Relaxed surfaces of Bi (C2/m)

Miller indices refer to the conventional cell with roughly a = 7.0 Å, b = 6.3 Å, c = 3.4 Å, beta = 112.0°. A slab's termination, or an adsorbate's site, needn't be the most stable one. Unless it was free, the lattice is the bulk crystal's, which may come from another functional.

A (11-1) slab (Bi12), relaxed in r2SCAN+rVV10:
12
Lattice="4.6141 0 0 -0.4108 4.9611 0 0 0 29.6465" pbc="T T F"
Bi 1.154 1.319 7.11
Bi 3.008 4.283 7.675
Bi 0.807 2.373 9.979
Bi 3.127 0.366 10.589
Bi 4.136 3.907 13.173
Bi 1.845 1.824 13.694
Bi 3.707 0.197 15.953
Bi 1.005 3.075 16.474
Bi 2.424 1.655 19.058
Bi -0.28 4.609 19.667
Bi 2.132 2.699 21.972
Bi 4.397 0.702 22.537

A (11-1) slab (Bi16), relaxed in r2SCAN+rVV10:
16
Lattice="4.6141 0 0 -0.4108 4.9611 0 0 0 35.4491" pbc="T T F"
Bi 0.892 1.032 7.169
Bi 2.769 4.011 7.811
Bi 0.395 2.187 9.974
Bi 2.748 0.196 10.714
Bi 4.091 3.803 13.113
Bi 1.87 1.751 13.74
Bi 3.717 0.193 15.885
Bi 1.082 3.071 16.575
Bi 2.835 1.742 18.874
Bi 0.199 4.621 19.564
Bi 2.047 3.063 21.709
Bi 4.44 1.01 22.336
Bi 1.168 4.618 24.735
Bi 3.521 2.627 25.475
Bi 1.147 0.803 27.638
Bi 3.024 3.782 28.28

A (111) slab (Bi14), relaxed in r2SCAN+rVV10:
14
Lattice="4.6141 0 0 -1.2242 6.1945 0 0 0 30.0991" pbc="T T F"
Bi 1.684 1.512 7.234
Bi 4.022 2.628 8.937
Bi 0.988 5.422 9.186
Bi 0.132 0.224 11.168
Bi 1.88 2.795 11.916
Bi -0.218 4.304 13.5
Bi 2.699 0.696 14.109
Bi 0.579 1.792 15.99
Bi 2.272 4.379 16.6
Bi 0.174 5.888 18.183
Bi 3.146 2.264 18.931
Bi 1.066 3.261 20.913
Bi 2.647 6.055 21.162
Bi 1.594 0.977 22.865

A (001) slab (Bi10), relaxed in r2SCAN+rVV10:
10
Lattice="4.6141 0 0 -0.4067 4.5962 0 0 0 27.7633" pbc="T T F"
Bi 1.645 2.718 7.237
Bi 4.484 0.119 7.963
Bi 2.235 2.178 10.264
Bi 0.031 4.196 11.054
Bi 3.135 1.354 13.567
Bi 0.956 3.348 14.197
Bi 4.061 0.506 16.71
Bi 1.857 2.524 17.499
Bi -0.393 4.583 19.8
Bi 2.447 1.984 20.526

A (041) slab (Bi32), relaxed in r2SCAN+rVV10:
32
Lattice="6.8069 0 0 1.1868 6.9954 0 0 0 35.7273" pbc="T T F"
Bi 4.002 2.013 7.592
Bi 6.906 2.83 7.684
Bi 3.074 4.952 8.46
Bi 6.041 5.634 8.71
Bi 0.762 0.815 10.028
Bi 3.637 1.636 10.582
Bi 6.466 3.897 11.256
Bi 2.659 4.55 11.501
Bi 5.424 6.453 12.88
Bi 0.324 0.421 13.218
Bi 3.041 2.494 14.276
Bi 6.068 3.121 14.493
Bi 1.987 5.21 15.579
Bi 4.961 6.003 15.984
Bi 6.462 1.099 17.003
Bi 2.667 1.796 17.33
Bi 5.405 3.898 18.398
Bi 1.61 4.595 18.724
Bi 4.298 6.686 19.743
Bi 6.085 0.484 20.148
Bi 2.004 2.573 21.234
Bi 5.032 3.2 21.451
Bi 0.941 5.273 22.51
Bi 3.835 6.237 22.847
Bi 5.413 1.144 24.226
Bi 1.607 1.797 24.471
Bi 4.435 4.058 25.145
Bi 7.31 4.879 25.699
Bi 2.031 0.06 27.018
Bi 4.998 0.742 27.267
Bi 1.166 2.864 28.043
Bi 4.07 3.681 28.135

A (100) slab (Bi10), relaxed in r2SCAN+rVV10 with the first 2 atoms held:
10
Lattice="3.322 0 0 0 6.2312 0 0 0 27.4064" pbc="T T F"
Bi 0.136 0 13.647
Bi 1 3.116 13.76
Bi 0.217 0 7.431
Bi 1.222 3.116 7.472
Bi 2.803 0 10.459
Bi 1.772 3.116 10.502
Bi 2.685 0 16.905
Bi 1.654 3.116 16.947
Bi 3.235 0 19.934
Bi 0.918 3.116 19.975

A (20-1) slab (Bi24), relaxed in r2SCAN+rVV10:
24
Lattice="6.2312 0 0 0 7.7653 0 0 0 30.1536" pbc="T T F"
Bi 2.754 4.949 7.346
Bi 0.305 1.064 7.35
Bi 2.594 2.354 8.894
Bi 0.475 6.238 8.906
Bi 5.95 2.739 9.861
Bi 3.356 6.622 9.855
Bi 6.133 0.611 12.043
Bi 3.19 4.492 12.038
Bi 3.08 1.057 12.693
Bi 0.016 4.941 12.695
Bi 0.005 2.628 14.723
Bi 3.096 6.51 14.722
Bi 3.097 2.848 15.415
Bi 0.006 6.732 15.416
Bi 3.086 0.536 17.443
Bi 0.022 4.42 17.445
Bi 6.142 0.984 18.099
Bi 3.2 4.865 18.094
Bi 3.382 2.737 20.277
Bi 5.977 6.62 20.283
Bi 0.508 3.123 21.243
Bi 2.626 7.003 21.232
Bi 0.348 0.528 22.792
Bi 2.797 4.413 22.788

A (201) slab (Bi16), relaxed in r2SCAN+rVV10:
16
Lattice="6.2312 0 0 -3.1156 5.4921 0 0 0 28.4579" pbc="T T F"
Bi 0 1.8 7.144
Bi 3.116 1.296 7.957
Bi 3.116 4.919 9.085
Bi 0 3.994 9.28
Bi 3.116 1.866 11.129
Bi 0 1.189 11.632
Bi 0 4.789 13.047
Bi 3.116 4.104 13.367
Bi 0 1.986 15.091
Bi 3.116 1.301 15.411
Bi 3.116 4.901 16.826
Bi 0 4.224 17.329
Bi 3.116 2.097 19.177
Bi 0 1.171 19.373
Bi 0 4.794 20.5
Bi 3.116 4.291 21.314
